Relaxed structures from a DFT study of these cases:
- W on Ga's site with added H near the interface of amorphous HfO2 on amorphous InGaZnO4
- W on Ga's site near the interface of amorphous HfO2 on amorphous InGaZnO4

They can include metastable forms and reference structures, such as a clean host or a free molecule. Learned potentials proposed many of the starting structures, and made any amorphous part.

A periodic cell (Ga19HHf40In20O160WZn20, charge +4), relaxed in HSE06:
261
Lattice="11 0 0 0 11 0 0 0 26.3517" pbc="T T T"
O 7.885 1.141 0.054
O 6 8.475 0.138
In 1.665 9.354 0.307
O 4.356 5.78 0.419
O 5.153 0.184 0.521
Ga 0.759 4.364 0.742
O 3.393 8.324 0.669
O 10.291 5.619 0.856
In 9.571 2.129 0.952
Zn 5.18 2.133 1.051
O 0.124 7.999 1.173
O 7.629 9.839 1.512
O 7.134 5.452 1.621
Zn 6.892 7.49 1.598
In 4.843 9.605 1.822
In 9.658 9.57 1.935
O 0.722 10.298 1.945
Zn 7.223 0.663 2.024
In 1.86 1.058 1.953
O 0.676 2.839 1.996
O 1.763 5.394 1.999
O 3.593 2.199 2.244
Ga 8.933 5.511 2.194
In 3.571 6.637 2.16
O 8.71 7.476 2.288
O 6.559 2.482 2.41
Ga 0.606 6.814 2.514
O 9.252 0.833 2.624
O 9.179 3.676 2.652
O 5.267 7.767 2.8
Zn 2.903 3.834 2.919
Zn 6.154 4.311 2.904
O 3.227 10.455 2.865
O 1.979 7.844 3.128
O 5.848 10.886 3.364
O 4.454 4.977 3.48
O 10.389 5.953 3.62
Ga 1.716 9.622 3.625
Zn 4.246 0.978 3.718
Zn 8.053 2.497 3.846
In 0.061 3.908 3.795
O 1.264 0.541 4.146
O 10.188 9.295 4.072
In 10.184 0.488 4.518
O 7.535 5.954 4.454
In 8.937 7.562 4.462
O 1.947 4.002 4.61
In 5.61 7.186 4.764
Ga 6.834 10.379 4.795
O 7.157 8.624 4.996
O 6.722 3.274 5.072
O 8.155 0.691 5.179
O 10.211 2.636 5.165
O 3.503 6.789 5.153
O 3.717 1.728 5.408
In 3.628 4.762 5.567
O 1.917 9.276 5.564
Ga 7.215 4.829 5.873
In 2.012 0.673 6.131
Zn 5.411 2.164 6.077
Zn 0.024 9.001 6.15
O 5.971 0.114 6.264
O 5.604 5.627 6.3
O 9.899 7.47 6.365
Ga 2.918 7.958 6.397
O 10.908 10.909 6.435
O 4.714 8.472 6.768
Ga 10.628 2.998 6.915
Ga 7.746 0.967 7.027
O 0.066 4.736 7.292
O 8.312 4.897 7.357
Ga 4.902 10.167 7.412
Ga 9.759 6.061 7.492
O 3.393 4.205 7.577
O 1.021 1.946 7.659
O 6.489 2.229 7.706
Zn 5.616 6.961 7.713
O 3.172 10.76 7.695
O 9.183 2.167 7.757
O 2.171 7.229 7.939
Zn 1.764 5.247 7.997
O 8.468 10.595 8.027
In 10.395 0.373 8.413
O 7.171 7.292 8.763
O 0.67 9.635 8.775
In 7.801 3.435 8.905
O 5.795 10.464 8.953
Zn 2.08 2.22 9.215
O 4.565 6.327 9.188
O 10.209 6.623 9.219
In 7.502 9.226 9.21
Ga 2.437 10.051 9.25
Zn 5.541 1.338 9.314
Ga 4.275 4.437 9.276
Ga 2.926 7.095 9.749
O 4.041 2.554 9.751
Ga 10.889 8.301 9.764
O 2.433 5.202 9.934
O 6.154 4.453 9.965
O 3.678 8.875 10.008
O 10.159 1.018 10.349
O 2.246 0.462 10.35
O 7.043 1.931 10.364
O 9.306 9.066 10.404
O 8.991 3.971 10.584
In 6.332 6.513 10.586
Ga 9.667 5.679 10.724
O 1.355 7.744 10.751
O 1.482 2.713 11.035
O 6.356 8.748 11.06
In 8.391 0.71 11.269
Zn 0.652 0.515 11.487
O 4.842 0.02 11.602
Ga 1.806 4.421 11.557
O 8.284 6.535 11.58
In 3.431 1.827 11.657
Zn 6.897 3.465 11.697
O 4.572 7.015 11.728
W 4.692 9.254 11.712
O 0.076 5.158 11.819
O 3.571 4.198 12.214
In 10.016 3.235 12.395
In 9.004 8.527 12.409
O 0.268 9.831 12.453
Ga 1.363 8.281 12.583
O 3.019 9.262 12.555
O 8.135 2.215 12.793
O 8.206 10.518 12.884
Ga 3.926 5.841 12.962
O 6.428 4.668 13.117
O 10.928 1.519 13.151
O 10.719 7.475 13.239
O 2.265 6.728 13.442
O 2.861 1.105 13.476
O 5.276 8.929 13.5
O 1.246 3.953 13.603
Zn 7.936 5.913 13.605
H 6.186 8.544 13.607
O 9.506 4.609 13.941
O 7.755 7.824 13.892
Zn 10.614 10.687 13.985
Hf 0.362 5.767 14.096
Zn 3.245 10.337 14.298
Hf 7.569 0.994 14.432
Hf 1.448 2.174 14.447
O 5.808 2.167 14.762
O 4.445 5.792 14.776
Hf 5.803 4.277 15.031
O 2.068 8.924 15.12
Zn 7.999 9.035 15.289
O 9.204 10.745 15.306
O 6.682 10.51 15.431
O 0.82 0.299 15.615
Hf 3.096 7.258 15.632
O 8.512 2.269 15.671
O 7.371 5.261 15.737
O 1.699 5.802 15.813
O 10.223 6.01 15.814
O 2.814 2.684 15.874
O 0.051 2.769 15.853
O 4.142 10.788 15.957
Hf 9.339 4.183 16.071
Hf 4.574 1.701 16.45
Hf 10.052 1.14 16.587
O 5.357 3.597 16.899
O 4.484 8.101 16.904
Hf 1.107 9.641 16.88
O 7.355 8.265 17.009
Hf 5.648 9.778 17.023
O 10.558 8.239 17.135
Hf 0.467 6.387 17.434
O 2.084 7.779 17.392
Hf 1.838 3.423 17.544
O 10.945 4.329 17.558
Hf 7.212 6.132 17.786
O 5.688 0.825 17.864
O 8.538 4.667 17.862
O 10.463 10.616 17.888
O 2.374 10.34 18.219
O 9.413 2.025 18.282
O 3.541 2.383 18.317
Hf 8.98 8.882 18.295
O 2.093 5.206 18.517
O 7.899 10.537 18.617
O 1.087 2.035 18.67
O 5.873 5.304 18.848
Hf 3.362 8.514 19.029
O 5.187 9.57 19.017
Hf 5.271 3.388 19.082
O 8.247 7.187 19.15
Hf 9.974 3.827 19.319
O 10.639 6.122 19.34
Hf 9.621 0.509 19.717
Hf 2.583 0.892 19.687
O 1.438 8.027 19.778
Hf 6.243 0.202 19.923
O 6.827 2.585 20.045
O 9.862 9.197 20.069
O 3.719 6.914 20.212
O 4.561 1.289 20.403
O 8.624 4.769 20.432
Hf 1.523 5.995 20.359
O 0.535 0.269 20.613
O 3.006 9.938 20.637
O 0.514 4.144 20.713
O 9.745 2.286 20.761
O 4.353 3.969 20.755
Hf 9.274 6.631 20.945
O 8.057 0.261 21.019
Hf 0.673 9.264 21.194
O 2.318 2.093 21.359
O 5.959 9.959 21.601
Hf 7.51 3.62 21.705
Hf 4.446 5.775 21.817
O 0.103 7.105 21.784
Hf 0.427 2.365 21.88
O 7.958 7.853 21.853
O 6.434 5.323 22.104
O 2.364 5.864 22.17
Hf 4.13 2.404 22.333
Hf 4.085 9.45 22.404
Hf 7.906 9.794 22.441
O 10.073 9.599 22.639
O 2.046 8.76 22.664
O 6.155 2.502 22.849
O 8.858 5.574 22.788
O 3.997 0.37 22.923
O 4.909 7.52 22.927
O 8.708 2.908 23.193
O 4.074 4.306 23.241
O 0.582 0.88 23.467
Hf 7.214 6.759 23.504
Hf 1.43 7.033 23.525
O 0.388 3.457 23.553
O 8.487 0.134 24.048
O 7.164 8.782 24.105
Hf 9.63 4.448 24.342
O 3.213 2.202 24.353
Hf 10.387 10.471 24.443
Hf 7.339 2.016 24.535
O 6.092 0.387 24.61
O 0.005 6.07 24.613
O 3.95 9.399 24.557
O 2.902 6.43 24.735
O 5.799 5.966 24.789
Hf 4.104 0.377 24.993
Hf 1.154 2.112 25.02
O 0.572 8.674 24.955
Hf 3.876 4.414 25.227
O 8.441 6.414 25.167
Hf 4.523 7.52 25.327
O 8.094 3.708 25.469
O 5.435 3.181 25.792
Hf 7.256 10.07 25.795
O 10.63 3.347 25.933
Hf 10.072 7.315 25.893
O 9.251 9.282 25.888
O 10.8 0.813 25.963
O 2.152 3.76 26.039
O 2.35 0.425 26.191
Zn 6.707 4.867 26.182

A periodic cell (Ga19HHf40In20O160WZn20, charge +4), relaxed in HSE06:
261
Lattice="11 0 0 0 11 0 0 0 26.3517" pbc="T T T"
O 7.825 1.078 0.058
O 5.997 8.427 0.106
In 1.669 9.331 0.256
O 4.337 5.731 0.419
O 5.145 0.101 0.481
Ga 0.798 4.345 0.736
O 3.386 8.297 0.661
In 9.487 2.148 0.899
O 10.324 5.608 0.862
Zn 5.198 2.04 0.998
O 0.159 7.969 1.143
O 7.617 9.793 1.52
O 7.144 5.438 1.65
Zn 6.924 7.5 1.578
In 4.818 9.57 1.82
In 1.859 1.05 1.91
In 9.662 9.531 1.876
O 0.715 10.297 1.881
O 0.735 2.848 1.998
O 1.794 5.377 1.999
Zn 7.223 0.591 2.089
O 3.615 2.173 2.201
Ga 8.957 5.516 2.208
In 3.587 6.614 2.162
O 8.728 7.448 2.303
O 6.547 2.415 2.393
Ga 0.624 6.792 2.498
O 9.21 3.687 2.611
O 9.195 0.918 2.683
Zn 6.145 4.229 2.829
O 5.295 7.738 2.773
O 3.202 10.462 2.824
Zn 2.918 3.8 2.902
O 1.984 7.824 3.145
O 5.847 10.826 3.442
O 4.495 4.91 3.486
O 10.426 5.937 3.634
Ga 1.661 9.62 3.567
Zn 4.255 0.966 3.678
Zn 8.142 2.47 3.787
In 0.082 3.867 3.775
O 10.225 9.285 3.938
O 1.22 0.573 4.102
O 7.622 5.94 4.519
In 9.045 7.587 4.503
In 10.181 0.365 4.565
O 1.972 3.982 4.612
In 5.745 7.066 4.691
Ga 6.82 10.311 4.883
O 7.197 8.564 5.037
O 6.857 3.207 5.076
O 3.669 6.766 5.067
O 10.228 2.609 5.163
O 8.196 0.551 5.286
O 3.784 1.712 5.399
O 2.049 9.395 5.457
In 3.634 4.74 5.57
Ga 7.274 4.776 5.901
In 2.041 0.624 6.04
Zn 5.507 2.113 6.016
Ga 3.001 7.996 6.188
O 6.02 0.054 6.407
O 5.634 5.527 6.363
O 9.923 7.499 6.431
O 10.956 10.739 6.489
Zn 0.378 8.79 6.621
O 4.714 8.484 6.823
Ga 10.707 3.015 6.881
Ga 7.805 0.959 7.075
O 0.133 4.723 7.379
O 8.367 4.925 7.396
Ga 9.849 6.06 7.511
O 1.817 7.41 7.458
Ga 4.864 10.162 7.497
O 1.083 1.912 7.585
O 3.272 4.236 7.629
O 9.27 2.155 7.748
O 6.556 2.254 7.684
Zn 5.602 6.969 7.702
O 3.143 10.799 7.694
Zn 1.791 5.562 8.056
O 8.433 10.686 8.275
In 10.465 0.398 8.395
Zn 2.316 2.583 8.868
In 7.908 3.442 8.891
O 7.085 7.347 8.868
O 0.668 9.592 8.871
Ga 4.374 4.461 9.207
O 4.526 6.323 9.171
Ga 2.425 9.978 9.175
O 5.615 10.478 9.161
Zn 5.667 1.443 9.307
O 10.313 6.633 9.272
In 7.578 9.209 9.349
O 4.143 2.62 9.642
O 3.719 8.792 9.834
O 6.219 4.435 9.927
O 2.407 5.257 10.012
Ga 0.001 8.263 9.97
O 7.261 1.9 10.296
O 10.394 0.889 10.37
Ga 3.184 6.986 10.382
O 2.888 0.072 10.586
O 9.052 3.925 10.605
In 6.329 6.451 10.638
O 9.38 8.994 10.557
Ga 9.695 5.642 10.716
O 1.668 2.563 10.809
O 1.519 7.817 10.961
W 4.693 9.913 11.122
O 6.247 8.967 11.164
In 8.593 0.678 11.269
Zn 0.979 0.591 11.482
Ga 1.763 4.282 11.526
O 8.273 6.477 11.528
O 5.219 0.571 11.609
In 3.591 1.973 11.667
Zn 6.944 3.343 11.684
O 4.535 6.732 11.746
O 0.091 5.119 11.815
O 3.562 4.057 12.185
In 9.994 3.229 12.472
In 8.982 8.426 12.543
O 3.82 9.413 12.56
O 0.691 9.954 12.573
O 8.169 2.122 12.815
Ga 1.424 8.3 12.863
O 8.414 10.464 12.892
O 0.018 1.551 13.072
O 6.39 4.526 13.095
Ga 3.936 5.619 13.081
O 10.77 7.482 13.29
O 2.344 6.694 13.447
O 2.931 1.083 13.454
O 1.296 3.916 13.533
Zn 7.916 5.719 13.54
H 4.794 8.15 13.631
O 7.814 7.551 13.883
Zn 10.552 10.737 13.858
O 9.534 4.607 13.951
Hf 0.435 5.73 14.128
Hf 1.516 2.113 14.447
Zn 3.397 10.341 14.378
Hf 7.646 0.91 14.506
O 4.838 8.199 14.593
O 5.824 2.091 14.853
O 4.387 5.524 14.865
Zn 6.792 8.486 15.035
O 2.081 8.892 14.969
Hf 5.857 4.157 15.093
O 9.3 10.974 15.271
O 6.691 10.409 15.419
O 0.892 0.358 15.613
O 8.51 2.352 15.693
O 7.373 5.247 15.749
Hf 3.251 7.304 15.69
O 0.116 2.865 15.812
O 1.745 5.805 15.823
O 10.273 6.003 15.809
O 2.839 2.715 15.861
Hf 9.313 4.231 16.091
O 4.181 10.775 16.1
Hf 4.56 1.7 16.499
Hf 10.126 1.237 16.595
Hf 1.054 9.651 16.81
O 5.358 3.614 16.966
O 7.189 8.129 16.992
O 10.545 8.225 17.107
O 4.479 8.121 17.198
Hf 5.762 9.838 17.221
O 2.058 7.845 17.33
Hf 0.492 6.415 17.427
Hf 1.786 3.438 17.494
O 10.896 4.332 17.605
Hf 7.102 6.084 17.833
O 10.37 10.605 17.812
O 5.729 0.986 17.937
O 8.46 4.632 17.882
Hf 8.899 8.827 18.178
O 2.243 10.342 18.213
O 9.308 1.98 18.295
O 3.457 2.404 18.326
O 0.993 1.975 18.516
O 7.64 10.364 18.508
O 2.06 5.227 18.564
O 5.779 5.292 18.956
Hf 3.335 8.575 19.038
Hf 5.205 3.342 19.121
O 8.175 7.177 19.128
O 5.012 9.814 19.095
Hf 9.845 3.771 19.305
O 10.534 6.115 19.323
Hf 9.611 0.45 19.681
Hf 2.494 0.894 19.666
O 1.482 7.886 19.79
O 9.845 9.187 19.944
Hf 6.2 0.289 19.985
O 6.771 2.552 20.113
O 4.481 1.35 20.412
O 8.535 4.743 20.438
Hf 1.314 5.857 20.383
O 0.464 0.271 20.592
O 4.077 7.476 20.56
O 2.815 9.999 20.637
O 0.383 4.074 20.709
O 9.664 2.228 20.765
O 4.265 4.006 20.759
O 8.054 0.185 20.945
Hf 9.184 6.605 20.933
Hf 0.665 9.214 21.132
O 2.224 2.112 21.324
O 5.936 9.981 21.633
Hf 7.454 3.613 21.754
Hf 4.458 5.831 21.777
O 0.023 7.056 21.772
O 7.9 7.83 21.849
Hf 0.338 2.274 21.891
O 6.4 5.318 22.117
O 2.374 5.925 22.069
Hf 4.05 2.403 22.32
Hf 4.049 9.33 22.304
Hf 7.873 9.774 22.436
O 1.992 8.718 22.63
O 10.053 9.59 22.585
O 8.809 5.532 22.803
O 3.923 0.293 22.855
O 6.077 2.483 22.855
O 4.965 7.464 23.086
O 4.032 4.325 23.23
O 8.615 2.898 23.256
O 0.558 0.84 23.456
O 0.326 3.412 23.539
Hf 7.18 6.738 23.533
Hf 1.411 7.004 23.508
O 8.46 0.098 24.04
O 7.213 8.746 24.119
O 3.196 2.163 24.306
Hf 9.607 4.412 24.367
Hf 10.35 10.44 24.417
O 3.894 9.327 24.502
O 6.059 0.333 24.572
Hf 7.23 2.018 24.587
O 10.981 6.035 24.588
O 2.872 6.393 24.719
O 5.805 5.87 24.825
Hf 4.067 0.297 24.899
O 0.548 8.633 24.921
Hf 1.138 2.084 25.012
Hf 3.911 4.37 25.207
O 8.427 6.344 25.204
Hf 4.51 7.467 25.312
O 8.152 3.62 25.603
O 5.485 3.088 25.725
Hf 7.226 10.045 25.791
O 10.748 0.806 25.935
O 10.663 3.336 25.941
Hf 10.075 7.278 25.887
O 9.249 9.252 25.909
O 2.175 3.719 26.016
O 2.326 0.404 26.132
Zn 6.782 4.872 26.197

A periodic cell (Ga19HHf40In20O160WZn20, charge +3, net moment 1 μB), relaxed in HSE06:
261
Lattice="11 0 0 0 11 0 0 0 26.3517" pbc="T T T"
O 7.881 1.142 0.053
O 6.002 8.475 0.144
In 1.666 9.351 0.311
O 4.351 5.785 0.427
O 5.142 0.173 0.522
Ga 0.757 4.37 0.748
O 3.394 8.321 0.677
O 10.291 5.628 0.868
Zn 5.18 2.125 1.05
In 9.557 2.146 0.958
O 0.134 7.998 1.163
O 7.633 9.845 1.51
O 7.13 5.461 1.641
Zn 6.899 7.508 1.616
In 4.814 9.605 1.835
In 9.657 9.57 1.918
O 0.71 10.311 1.926
Zn 7.221 0.659 2.029
In 1.85 1.052 1.963
O 0.681 2.845 2.001
O 1.768 5.395 1.999
O 3.588 2.183 2.234
Ga 8.93 5.536 2.222
In 3.581 6.626 2.196
O 8.718 7.486 2.296
O 6.571 2.473 2.392
Ga 0.61 6.814 2.508
O 9.231 0.875 2.65
O 9.184 3.7 2.653
O 5.276 7.771 2.811
Zn 2.887 3.815 2.911
Zn 6.162 4.284 2.907
O 3.197 10.442 2.891
O 1.975 7.849 3.12
O 5.835 10.883 3.357
O 4.452 4.934 3.455
O 10.403 5.968 3.633
Zn 4.231 0.968 3.722
Ga 1.652 9.612 3.652
Zn 8.088 2.484 3.847
In 0.055 3.91 3.804
O 10.222 9.315 4
O 1.249 0.549 4.155
In 10.172 0.446 4.541
O 7.594 5.992 4.481
In 9.009 7.607 4.495
O 1.942 4.001 4.608
In 5.659 7.205 4.776
Ga 6.827 10.389 4.79
O 6.731 3.289 5.039
O 7.199 8.646 4.986
O 3.537 6.762 5.081
O 8.149 0.682 5.2
O 10.187 2.629 5.157
O 3.716 1.782 5.387
In 3.654 4.738 5.547
O 1.895 9.244 5.571
Ga 7.235 4.832 5.862
In 2.006 0.738 6.125
Zn 5.42 2.175 6.072
O 5.935 0.118 6.239
O 5.617 5.623 6.279
Ga 2.93 7.916 6.324
O 9.934 7.503 6.414
Zn 0.143 8.996 6.494
O 10.913 10.928 6.456
O 4.72 8.447 6.713
Ga 10.591 3.003 6.908
Ga 7.723 0.946 7.046
O 0.051 4.738 7.258
O 8.318 4.876 7.351
Ga 4.872 10.145 7.379
Ga 9.746 6.061 7.499
O 3.424 4.19 7.56
O 3.145 10.757 7.644
O 1.011 1.984 7.652
O 6.479 2.221 7.703
Zn 5.598 6.939 7.714
O 9.167 2.159 7.762
O 2.164 7.178 7.854
Zn 1.768 5.193 7.955
O 8.456 10.582 8.042
In 10.371 0.387 8.429
O 7.18 7.274 8.713
O 0.63 9.546 8.652
In 7.783 3.431 8.915
O 5.783 10.444 8.897
Zn 2.074 2.225 9.21
O 4.556 6.307 9.197
O 10.196 6.595 9.226
In 7.471 9.21 9.234
Ga 2.411 10.001 9.188
Zn 5.527 1.293 9.333
Ga 4.267 4.423 9.302
O 4.034 2.534 9.743
Ga 2.895 7.089 9.677
Ga 10.864 8.277 9.77
O 2.406 5.176 9.895
O 3.651 8.834 9.883
O 6.16 4.461 9.985
O 2.164 0.423 10.261
O 10.132 1.018 10.36
O 7.035 1.922 10.357
O 9.325 9.075 10.393
O 9.019 3.939 10.566
In 6.346 6.563 10.575
Ga 9.69 5.645 10.732
O 1.34 7.724 10.715
O 1.53 2.671 11.063
O 6.567 8.733 11.121
In 8.357 0.691 11.279
O 4.864 0.036 11.461
Zn 0.632 0.515 11.487
In 3.431 1.673 11.608
Ga 1.842 4.394 11.564
O 8.29 6.468 11.585
Zn 6.859 3.461 11.697
W 4.683 9.247 11.688
O 0.097 5.115 11.82
O 4.624 7.084 11.752
O 3.606 4.29 12.175
In 8.829 8.495 12.344
In 9.993 3.221 12.398
O 0.269 9.859 12.444
Ga 1.344 8.31 12.543
O 2.971 9.283 12.533
O 8.11 2.21 12.792
O 8.243 10.536 12.929
Ga 3.919 5.908 12.955
O 6.45 4.639 13.15
O 10.919 1.529 13.169
O 10.698 7.466 13.175
O 2.261 6.762 13.449
O 2.896 1.095 13.485
O 1.286 3.961 13.618
Zn 7.948 5.892 13.617
O 5.195 9.024 13.554
H 6.083 8.637 13.694
O 9.52 4.599 13.945
O 7.769 7.785 13.945
Zn 10.558 10.669 13.959
Hf 0.37 5.786 14.066
Zn 3.343 10.275 14.258
Hf 1.469 2.163 14.428
Hf 7.577 1.002 14.451
O 5.819 2.169 14.787
O 4.454 5.824 14.773
Hf 5.791 4.291 15.037
O 2.076 8.934 15.151
Zn 8.018 9.033 15.296
O 9.212 10.748 15.339
O 6.699 10.513 15.454
O 0.819 0.308 15.627
Hf 3.096 7.272 15.637
O 8.544 2.278 15.669
O 7.368 5.254 15.757
O 1.704 5.815 15.814
O 10.232 6.019 15.801
O 2.826 2.682 15.871
O 0.091 2.782 15.871
O 4.151 10.784 15.973
Hf 9.356 4.192 16.069
Hf 4.574 1.698 16.447
Hf 10.079 1.148 16.591
O 5.345 3.602 16.913
O 4.483 8.107 16.937
Hf 1.114 9.651 16.873
O 7.358 8.266 17.024
Hf 5.654 9.784 17.034
O 10.56 8.247 17.136
Hf 0.47 6.395 17.423
O 2.085 7.78 17.409
Hf 1.827 3.419 17.524
O 10.944 4.343 17.563
Hf 7.215 6.131 17.792
O 5.692 0.84 17.879
O 8.55 4.675 17.867
O 10.463 10.622 17.903
O 2.376 10.345 18.227
O 9.416 2.032 18.289
O 3.53 2.38 18.321
Hf 8.984 8.887 18.297
O 2.093 5.198 18.516
O 7.898 10.539 18.631
O 1.079 2.04 18.67
O 5.883 5.297 18.862
Hf 3.366 8.518 19.025
O 5.188 9.583 19.03
Hf 5.266 3.381 19.078
O 8.253 7.19 19.156
Hf 9.976 3.833 19.32
O 10.646 6.131 19.343
Hf 9.62 0.516 19.717
Hf 2.58 0.899 19.684
O 1.447 8.029 19.792
Hf 6.245 0.212 19.929
O 6.826 2.583 20.048
O 9.865 9.191 20.078
O 3.727 6.916 20.21
O 4.559 1.296 20.41
O 8.628 4.774 20.44
Hf 1.528 5.995 20.35
O 0.531 0.276 20.62
O 3.004 9.945 20.646
O 0.513 4.147 20.72
O 9.74 2.293 20.77
O 4.351 3.969 20.757
Hf 9.279 6.639 20.946
O 8.06 0.266 21.027
Hf 0.677 9.268 21.197
O 2.315 2.097 21.363
O 5.961 9.966 21.61
Hf 7.51 3.619 21.703
Hf 4.447 5.776 21.813
O 0.103 7.11 21.792
Hf 0.426 2.369 21.882
O 7.957 7.855 21.857
O 6.435 5.32 22.108
O 2.366 5.869 22.167
Hf 4.127 2.407 22.335
Hf 4.086 9.451 22.405
Hf 7.908 9.798 22.445
O 10.073 9.604 22.645
O 2.048 8.762 22.671
O 6.151 2.502 22.849
O 8.859 5.581 22.794
O 3.992 0.37 22.926
O 4.917 7.519 22.924
O 8.698 2.914 23.203
O 4.074 4.309 23.245
O 0.581 0.884 23.472
Hf 7.21 6.76 23.504
Hf 1.43 7.034 23.523
O 0.38 3.459 23.557
O 8.481 0.135 24.051
O 7.164 8.783 24.109
Hf 9.624 4.453 24.348
O 3.21 2.204 24.356
Hf 10.383 10.475 24.448
Hf 7.328 2.025 24.544
O 6.085 0.392 24.615
O 0.006 6.071 24.617
O 3.951 9.396 24.56
O 2.904 6.431 24.735
O 5.799 5.966 24.798
Hf 4.095 0.376 24.995
Hf 1.149 2.117 25.025
O 0.569 8.677 24.955
Hf 3.878 4.418 25.231
O 8.439 6.411 25.171
Hf 4.522 7.519 25.342
O 8.093 3.711 25.484
O 5.438 3.18 25.791
Hf 7.248 10.073 25.797
O 10.627 3.356 25.939
Hf 10.072 7.315 25.895
O 9.249 9.282 25.89
O 10.788 0.826 25.964
O 2.15 3.766 26.038
O 2.342 0.424 26.186
Zn 6.711 4.88 26.198
